Relaxed structures: amorphous Ni50B25W17Ta8

A learned potential made each cell by melting and quenching, and DFT then relaxed it at 0 K.

A cell of the glass, with its volume free (B24Ni49Ta8W17), relaxed in r2SCAN:
98
Lattice="10.2325 0 0 0 10.2325 0 0 0 10.2325" pbc="T T T"
B 3.455 1.69 0.028
B 9.944 2.433 0.041
Ta 3.097 4.362 0.037
Ni 10.001 8.385 0.149
Ni 4.375 6.535 0.196
W 1.926 10.007 0.435
W 7.97 1.19 0.639
Ta 1.822 7.067 0.732
Ni 5.218 2.826 0.791
Ni 7.112 6.274 0.887
Ni 5.783 8.894 0.942
B 6.613 4.332 1.224
B 5.06 5.019 1.214
Ni 9.59 6.255 1.322
W 1.621 2.203 1.39
B 3.966 8.144 1.606
Ni 10.166 0.125 1.786
W 3.979 0.433 1.849
Ni 1.271 4.813 1.84
W 8.129 8.893 1.824
B 8.206 4.804 1.909
Ni 9.61 2.927 1.952
B 0.125 8.075 2.221
Ni 6.415 0.573 2.413
Ni 3.382 3.765 2.436
Ni 3.507 6.245 2.376
Ni 7.357 3.052 2.58
Ni 5.923 7.159 2.717
B 1.717 0.239 2.827
Ni 2.29 8.549 2.767
Ni 5.087 2.35 3.089
B 0.356 1.452 3.253
Ni 8.597 1.093 3.358
Ni 9.57 4.809 3.393
Ni 4.84 8.974 3.385
Ta 5.608 4.812 3.498
Ta 8.341 6.927 3.549
Ni 2.853 1.554 3.743
B 3.176 5.072 3.935
Ni 10.034 9.187 3.893
Ta 1.346 3.497 4.106
Ta 1.061 6.716 4.142
Ta 7.188 9.474 4.386
Ni 4.944 0.75 4.732
Ni 3.89 3.375 4.845
Ni 7.72 4.672 4.838
W 3.824 7.045 4.817
W 6.828 2.255 4.926
Ni 3.051 9.576 4.892
Ni 9.329 2.785 4.992
Ni 0.96 0.902 5.097
Ni 6.326 6.902 5.141
B 9.838 4.938 5.45
B 9.281 8.366 5.509
B 5.093 8.956 5.461
Ni 2.364 5.073 5.73
Ni 8.908 0.188 5.985
Ni 8.561 6.62 6.146
Ni 1.171 8.538 6.076
B 4.94 2.382 6.261
W 5.478 4.581 6.399
Ni 2.831 1.902 6.46
B 2.24 6.92 6.48
B 10.133 1.856 6.553
B 8.295 1.994 6.627
B 2.47 10.159 6.631
Ni 0.67 3.651 6.793
B 3.722 6.033 6.984
Ta 6.986 8.481 7.026
W 5.289 0.354 7.098
Ni 0.453 6.143 7.079
B 5.287 6.671 7.089
W 8.403 4.389 7.284
B 6.882 6.071 7.339
W 3.866 8.343 7.33
Ni 0.8 0.412 7.488
Ni 6.702 2.627 7.527
Ni 2.852 4.21 7.738
W 9.543 8.645 7.817
Ni 7.625 0.557 8.202
Ni 9.311 2.378 8.36
Ni 3.161 0.373 8.486
W 4.44 2.609 8.495
Ni 2.399 6.336 8.588
Ni 1.65 8.596 8.615
W 1.584 2.264 8.973
W 8.492 6.438 8.966
B 0.457 6.927 9.015
Ni 5.984 7.246 8.958
B 5.734 9.21 8.965
W 6.009 4.681 9.187
W 0.401 4.629 9.417
B 6.645 2.457 9.525
Ni 9.887 0.35 9.599
Ni 7.693 8.903 9.626
Ni 5.485 0.698 9.846
Ni 3.852 8.718 9.809
Ni 8.228 3.81 10.231

A cell of the glass, with its volume free (B26Ni51Ta8W17), relaxed in r2SCAN:
102
Lattice="10.3182 0 0 0 10.3182 0 0 0 10.3182" pbc="T T T"
Ni 1.408 3.741 0.098
Ni 9.687 5.131 0.284
Ta 6.643 5.351 0.332
W 3.997 3.751 0.582
Ni 8.28 7.25 0.551
Ni 7.817 3.303 0.708
W 2.204 8.689 0.674
Ni 9.885 8.99 0.687
B 6.867 8.772 0.755
Ni 4.701 7.894 0.874
Ni 1.055 0.591 0.964
B 3.044 0.571 1.118
W 7.579 0.722 1.139
Ni 9.935 2.436 1.076
W 2.192 5.974 1.096
Ni 4.825 1.434 1.567
Ni 10.299 6.898 1.849
B 3.965 9.659 1.814
Ni 2.178 2.388 1.944
Ni 4.758 5.693 2.086
Ni 6.581 7.246 2.131
Ni 8.377 5.145 2.349
Ni 5.984 3.506 2.376
Ni 5.901 9.603 2.408
Ni 9.677 0.34 2.623
Ni 8.304 8.736 2.642
B 0.206 8.761 2.607
W 0.458 4.43 2.694
B 6.227 1.355 3.032
B 0.329 2.102 3.035
Ni 3.066 4.35 2.958
W 8.279 2.507 3.063
B 3.102 6.373 3.108
Ni 3.988 8.215 3.15
Ta 2.139 0.097 3.269
Ni 1.633 7.615 3.502
Ni 4.088 2.355 3.565
Ni 6.63 5.617 3.772
B 4.969 4.278 3.971
Ta 9.224 6.945 4.088
B 9.969 3.198 4.42
Ta 7.702 0.014 4.543
Ni 5.025 0.302 4.47
Ni 4.461 6.28 4.543
W 6.24 8.065 4.503
Ni 0.177 9.282 4.555
Ni 6.195 2.587 4.734
W 1.784 2.853 4.671
Ni 2.338 5.541 4.837
Ni 9.915 1.286 4.884
B 3.275 1.14 4.984
W 8.115 4.141 5.117
Ni 0.159 4.946 5.36
Ta 3.331 8.848 5.481
Ni 3.885 3.534 5.676
Ni 5.83 4.852 5.8
Ni 1.615 0.624 5.996
Ni 7.582 6.477 6.032
B 6.092 1.121 6.105
B 5.695 9.665 6.081
Ni 8.008 1.813 6.321
Ni 9.331 8.256 6.328
B 1.779 4.327 6.433
B 9.633 6.347 6.477
W 1.44 7.083 6.467
B 0.843 9.172 6.468
Ni 5.316 7.199 6.673
W 10.25 2.839 6.952
B 8.867 4.911 7.018
W 4.015 1.214 7.1
Ni 7.221 8.776 7.077
Ta 3.736 5.352 7.324
W 6.148 3.053 7.418
W 9.721 0.17 7.51
B 3.433 7.653 7.539
B 1.792 1.449 7.734
Ni 4.807 9.136 7.764
Ni 6.516 0.507 7.973
Ni 2.349 3.304 8.107
Ni 6.304 5.544 8.066
W 0.526 5.231 8.233
W 2.32 9.555 8.187
Ta 8.376 6.875 8.461
Ni 0.136 8.177 8.597
B 4.29 2.84 8.654
Ni 8.274 4.283 8.768
W 8.303 1.817 9.016
Ni 2.183 6.973 9
B 5.226 4.21 9.121
Ni 0.617 1.671 9.24
Ni 6.187 7.76 9.285
B 9.943 3.426 9.432
B 2.566 5.001 9.4
B 3.821 8.14 9.351
Ni 8.007 9.409 9.376
B 0.655 9.889 9.578
Ni 3.068 1.594 9.733
Ni 4.35 6.056 9.709
Ni 5.903 2.274 9.914
Ta 5.02 10.107 10.013
B 0.205 6.939 10.141
B 9.528 0.45 10.213

A cell of the glass, with its volume free (B24Ni49Ta8W17), relaxed in r2SCAN:
98
Lattice="10.2222 0 0 0 10.2222 0 0 0 10.2222" pbc="T T T"
W 7.986 0.735 0.021
Ni 2.511 6.155 0.311
Ni 0.22 9.713 0.323
Ni 3.213 3.615 0.743
Ni 5.532 8.299 0.753
Ni 9.683 7.112 0.94
Ni 9.153 2.85 1.011
Ni 5.906 4.613 1.253
B 3.738 7.33 1.429
Ni 7.797 8.912 1.407
Ni 3.842 1.465 1.62
W 1.199 1.756 1.625
W 6.393 2.147 1.588
Ta 0.961 4.746 1.601
Ni 1.664 7.993 1.638
B 1.944 9.964 1.569
Ni 6.914 6.832 2.038
Ni 3.677 9.222 2.017
B 4.573 3.358 2.331
Ni 3.758 5.456 2.286
Ni 5.804 10.164 2.316
W 8.958 0.723 2.532
Ta 8.437 4.984 2.454
B 8.08 2.76 2.893
B 9.87 3.013 2.927
B 5.683 5.574 2.996
Ni 4.973 7.592 3.098
Ni 0.607 9.468 3.275
W 2.576 3.187 3.404
Ni 0.661 6.673 3.436
W 8.846 7.848 3.351
Ni 2.622 0.445 3.548
Ni 6.28 3.758 3.622
Ni 4.711 1.764 3.806
B 2.381 5.531 3.832
B 4.487 9.459 3.854
Ni 7.132 1.29 4.002
Ni 6.914 9.013 3.978
Ni 0.536 4.405 4.238
Ni 0.589 1.718 4.276
Ni 6.774 6.525 4.348
W 2.688 7.911 4.264
Ni 4.384 5.813 4.569
B 5.706 0.19 4.776
Ni 8.865 5.724 4.891
B 0.168 8.401 4.95
B 2.725 1.7 5.102
Ta 8.666 3.138 5.097
Ni 9.066 10.148 5.065
Ni 3.916 0.124 5.587
Ta 4.136 3.612 5.605
Ta 5.314 8.026 5.773
Ni 5.924 2.017 5.92
Ni 6.515 4.719 5.856
Ni 2.258 5.256 5.871
W 1.342 10.117 5.859
B 10.068 4.81 6.12
Ni 0.516 6.77 6.098
W 8.196 7.844 6.091
B 9.836 1.43 6.358
Ta 1.327 2.985 6.426
Ni 6.872 9.996 6.367
B 8.048 1.449 6.572
B 10.174 8.559 6.727
Ni 3.015 8.405 6.786
B 7.328 3.084 6.943
Ni 4.301 5.935 6.968
Ni 3.548 1.779 7.326
Ni 8.369 4.952 7.372
Ni 6.537 6.54 7.747
Ni 4.704 9.84 7.791
B 2.696 10.218 7.832
Ni 0.505 4.861 7.931
W 9.076 10.06 7.932
B 4.616 7.694 8.044
Ni 1.053 1.201 8.145
W 5.558 3.909 8.051
W 2.196 6.615 8.116
W 6.449 1.425 8.288
W 9.139 2.681 8.268
Ni 1.139 8.987 8.299
W 9.396 7.154 8.422
W 3.025 4.086 8.553
W 6.702 8.802 8.778
B 4.432 2.252 9.199
B 7.082 5.182 9.246
Ni 2.817 1.199 9.683
Ni 0.967 3.211 9.715
B 0.632 5.946 9.733
Ta 4.849 6.144 9.739
Ta 3.295 8.759 9.742
B 10.158 1.421 9.886
Ni 7.252 3.349 9.872
Ni 9.144 4.908 9.875
B 1.12 7.672 9.902
B 8.711 8.716 9.884
Ni 7.483 6.845 10.095
Ni 5.204 0.439 10.165

A cell of the glass, with its volume free (B26Ni51Ta8W17), relaxed in r2SCAN:
102
Lattice="10.3228 0 0 0 10.3228 0 0 0 10.3228" pbc="T T T"
Ni 6.419 3.661 0.223
B 3.432 4.904 0.181
Ni 10.293 3.152 0.328
B 6.638 0.044 0.412
W 4.527 9.53 0.458
Ni 0.322 0.559 0.648
W 0.232 5.734 0.631
W 6.883 7.973 0.723
B 4.78 7.198 0.768
Ni 10.106 8.202 1.105
W 3.048 1.376 1.208
Ni 2.062 3.798 1.282
Ni 5.684 1.506 1.409
Ta 8.421 1.652 1.393
Ni 4.459 3.663 1.509
Ni 8.524 4.12 1.696
Ni 6.143 5.612 1.869
B 1.449 7.079 1.949
W 1.995 9.23 1.894
Ni 8.513 6.454 2.086
B 6.417 3.444 2.234
B 0.222 4.012 2.19
Ta 3.568 5.761 2.337
Ni 0.628 2.029 2.471
Ni 4.841 8.074 2.563
B 8.66 8.298 2.724
Ta 6.977 9.892 2.667
B 4.652 2.305 2.945
B 6.851 7.416 2.926
Ni 9.949 10.046 2.921
B 2.054 0.791 3.238
Ni 1.243 5.448 3.243
W 4.281 0.126 3.395
B 9.335 5.198 3.424
Ni 6.558 1.879 3.585
Ni 2.81 2.692 3.619
Ni 0.063 7.602 3.618
Ni 4.976 4.093 3.83
Ni 7.547 4.117 3.847
Ni 2.593 7.477 3.751
Ni 10.202 3.551 4.105
Ni 5.434 6.39 4.146
Ta 8.872 1.508 4.429
Ni 1.806 9.535 4.493
Ni 6.091 8.54 4.621
Ni 8.582 9.11 4.647
W 7.89 6.58 4.735
B 4.159 8.156 4.729
Ni 0.989 1.433 4.861
B 2.896 0.941 5.016
Ni 4.709 2.039 5.127
B 1.617 6.426 5.154
B 0.017 9.887 5.221
Ni 10.163 5.685 5.307
Ni 3.533 5.751 5.299
Ni 1.81 4.107 5.472
W 6.673 0.286 5.697
B 3.919 3.82 5.655
Ni 6.985 2.627 5.815
Ni 8.802 4.027 6.009
W 6.127 4.818 5.998
Ni 2.627 7.915 6.195
W 4.259 9.972 6.204
Ta 10.109 7.846 6.626
Ni 7.456 8.366 6.596
Ni 2.806 2.258 6.667
B 8.671 2.13 6.754
Ni 0.295 2.521 6.798
Ni 9.069 10.314 6.774
Ta 5.116 7.172 6.852
W 1.637 10.222 7.007
Ni 1.599 5.93 7.126
Ni 8.131 5.964 7.235
B 1.686 3.91 7.472
B 7.378 1.35 7.612
Ta 5.192 2.459 7.618
Ni 3.802 4.584 7.568
Ni 7.477 3.621 8.069
B 6.239 5.257 8.147
B 1.795 7.888 8.096
Ni 3.607 8.7 8.316
B 8.353 8.794 8.309
W 9.919 4.604 8.378
Ni 3.698 0.767 8.518
W 6.138 9.818 8.541
Ni 6.855 7.311 8.638
W 9.326 1.538 8.821
B 0.867 6.616 8.914
W 0.153 9.436 8.952
Ta 1.597 2.114 9.084
Ni 9.246 7.218 9.155
Ni 1.977 4.775 9.283
B 5.014 7.788 9.395
Ni 6.936 1.657 9.543
Ni 3.861 3.134 9.628
Ni 5.054 5.731 9.688
B 4.967 1.368 9.896
B 8.406 3.29 9.908
Ni 2.224 9.884 9.865
W 7.833 5.484 10.008
W 2.635 7.238 10.31
Ni 8.46 9.751 10.296

A cell of the glass, with its volume free (B24Ni49Ta8W17), relaxed in r2SCAN:
98
Lattice="10.2512 0 0 0 10.2512 0 0 0 10.2512" pbc="T T T"
W 4.424 1.542 0.214
Ni 7.05 1.878 0.206
Ni 5.933 8.204 0.434
B 9.792 6.87 0.455
W 2.559 10.005 0.469
B 3.007 3.412 0.698
B 0.728 5.669 0.855
Ni 9.063 3.04 0.968
W 3.055 5.882 1.233
Ta 5.918 5.899 1.331
Ni 8.79 5.453 1.517
W 1.296 8.006 1.699
Ni 6.061 10.14 1.736
Ni 0.616 1.182 1.85
W 8.329 8.001 1.788
B 5.867 1.928 1.898
W 1.199 3.77 1.878
Ni 3.938 8.393 1.925
Ta 8.425 0.744 2.037
Ni 4.367 3.576 2.099
W 7.066 3.655 2.459
B 6.104 8.033 2.534
Ni 4.066 1.186 2.737
Ni 0.477 6.091 2.883
Ni 7.205 6.309 3.343
Ni 9.905 9.365 3.341
Ni 4.769 6.734 3.43
Ta 2.197 9.94 3.392
B 5.335 4.772 3.542
W 9.191 2.863 3.622
W 2.785 5.153 3.746
B 8.872 5.308 3.69
B 0.187 0.994 3.813
Ni 1.886 2.334 3.781
Ni 7.528 9.143 3.821
Ni 5.132 9.172 3.869
W 6.384 1.26 3.996
B 1.059 7.919 3.988
Ni 9.229 7.32 4.268
Ni 4.09 3.124 4.381
Ni 0.323 4.491 4.516
Ni 7.346 4.597 5.01
W 3.22 7.94 4.955
Ta 3.885 0.558 5.346
W 8.804 0.672 5.33
B 7.589 2.627 5.269
Ni 4.9 5.354 5.411
Ni 1.086 6.542 5.438
Ta 6.453 7.298 5.531
Ni 0.771 9.089 5.631
Ni 2.136 4.134 5.914
B 3.033 5.971 5.949
Ni 6.396 9.817 5.897
Ta 1.11 1.476 5.973
Ni 5.651 3.06 6.09
Ni 9.312 3.317 6.241
Ni 9.019 5.917 6.208
Ni 8.507 8.594 6.223
B 6.835 1.495 6.432
B 4.587 8.917 6.524
B 0.402 4.817 6.621
Ni 3.369 2.455 6.696
B 7.433 3.422 6.886
Ni 4.153 7.07 7.264
B 9.442 1.722 7.496
B 8.06 7.101 7.548
W 4.075 4.565 7.604
W 6.662 5.357 7.626
Ni 1.853 5.892 7.584
Ni 10.224 7.645 7.641
Ni 10.079 10.123 7.619
W 5.062 0.639 7.725
Ta 2.296 8.912 7.746
Ni 0.808 3.18 7.898
Ni 7.713 0.543 7.999
Ni 2.572 1.089 8.244
W 6.192 8.435 8.195
B 8.488 8.755 8.29
B 4.114 2.555 8.537
Ni 6.151 2.882 8.456
Ni 8.556 3.146 8.607
Ta 9.636 5.386 8.791
B 3.211 6.056 9.136
B 1.088 0.319 9.192
Ni 5.204 6.291 9.325
B 6.16 0.244 9.578
Ni 1.848 4.531 9.641
Ni 1.362 6.966 9.599
Ni 9.637 1.284 9.654
Ni 7.888 7.001 9.681
B 4.64 9.619 9.725
B 0.143 3.289 9.826
Ni 3.585 7.956 9.774
W 10.132 8.943 9.91
Ni 4.523 4.111 9.951
Ni 7.168 4.431 10.079
Ni 1.706 2.121 10.181
Ni 7.819 9.626 10.167

A cell of the glass, with its volume free (B26Ni51Ta8W17), relaxed in r2SCAN:
102
Lattice="10.3431 0 0 0 10.3431 0 0 0 10.3431" pbc="T T T"
W 9.833 0.418 0.135
Ni 3.734 7.154 0.134
B 7.747 1.479 0.205
Ni 9.761 8.134 0.169
W 7.513 9.332 0.274
B 4.986 3.467 0.542
B 2.539 5.478 0.521
Ni 5.795 1.076 0.613
B 7.932 6.93 0.667
Ni 1.905 1.007 0.758
W 0.499 4.609 0.754
Ni 2.715 3.378 0.993
Ni 7.007 3.245 1.1
Ni 1.368 7.04 1.139
B 2.586 9.476 1.073
Ni 9.237 2.732 1.207
B 9.646 6.452 1.234
Ni 5.111 9.084 1.178
B 0.89 2.57 1.645
Ni 4.336 5.143 1.616
Ni 0.756 9.274 1.891
Ni 3.787 0.408 2.008
W 6.046 7.085 2.026
Ni 7.907 0.832 2.141
Ni 4.677 2.58 2.298
Ni 3.143 8.206 2.353
B 6.625 9.628 2.442
Ni 8.389 5.273 2.459
W 8.575 8.145 2.459
Ni 0.018 1.106 2.689
Ni 2.135 5.038 2.651
Ni 0.186 6.38 3.109
Ni 0.084 3.725 3.226
Ta 6.134 4.293 3.221
W 2.336 2.35 3.321
B 2.125 6.88 3.264
B 3.772 4.283 3.502
B 1.081 8.249 3.635
B 4.075 1.01 3.849
Ni 8.26 2.785 3.793
Ni 3.994 6.4 3.757
Ni 2.165 10.101 3.779
Ta 4.751 9.096 3.912
B 0.178 9.76 3.864
W 6.303 1.133 4.112
B 9.002 6.277 4.276
Ni 8.869 0.301 4.408
Ni 7.195 9.107 4.351
B 8.326 4.676 4.522
W 6.837 6.57 4.454
Ni 4.411 2.837 4.793
Ni 9.651 8.127 4.764
W 0.478 1.706 5.043
Ni 2.419 4.498 5.088
Ni 0.096 5.132 5.249
W 1.824 7.124 5.442
B 8.108 1.829 5.536
B 2.352 2.571 5.625
Ni 4.656 5.229 5.611
B 6.063 8.202 5.648
W 3.238 0.63 5.885
Ta 6.573 3.926 6.028
Ni 4.069 7.822 6.01
Ni 0.773 9.739 5.982
Ni 9.005 3.441 6.232
Ni 8.412 5.87 6.321
Ni 7.467 0.172 6.385
Ni 7.976 8.244 6.501
Ni 5.577 1.672 6.619
Ni 0.93 3.32 6.881
B 1.406 5.302 6.878
Ni 10.313 7.312 7
Ni 9.561 1.22 7.061
W 6.093 6.693 7.232
B 7.573 2.122 7.289
Ta 3.636 3.28 7.312
Ta 5.328 9.597 7.303
Ni 3.289 5.956 7.436
Ni 2.33 8.744 7.545
B 4.087 1.113 8
B 5.323 4.773 8.039
Ni 10.036 5.123 8.133
Ni 7.58 4.56 8.184
W 9.728 9.383 8.235
Ta 1.612 1.051 8.295
B 3.993 7.823 8.303
B 7.391 9.013 8.304
Ni 7.656 0.683 8.721
W 8.309 6.981 8.748
Ta 9.288 2.858 8.934
B 4.654 6.308 8.904
W 6.034 2.757 8.968
Ni 1.671 3.79 9.035
Ta 1.424 6.713 8.956
Ni 5.807 8.017 9.401
Ni 3.856 4.63 9.568
W 3.844 9.854 9.583
Ni 3.779 2.039 9.769
Ni 1.482 9.104 9.835
B 0.777 2.418 10.233
W 6.226 5.464 10.187
Ni 8.629 4.981 10.338
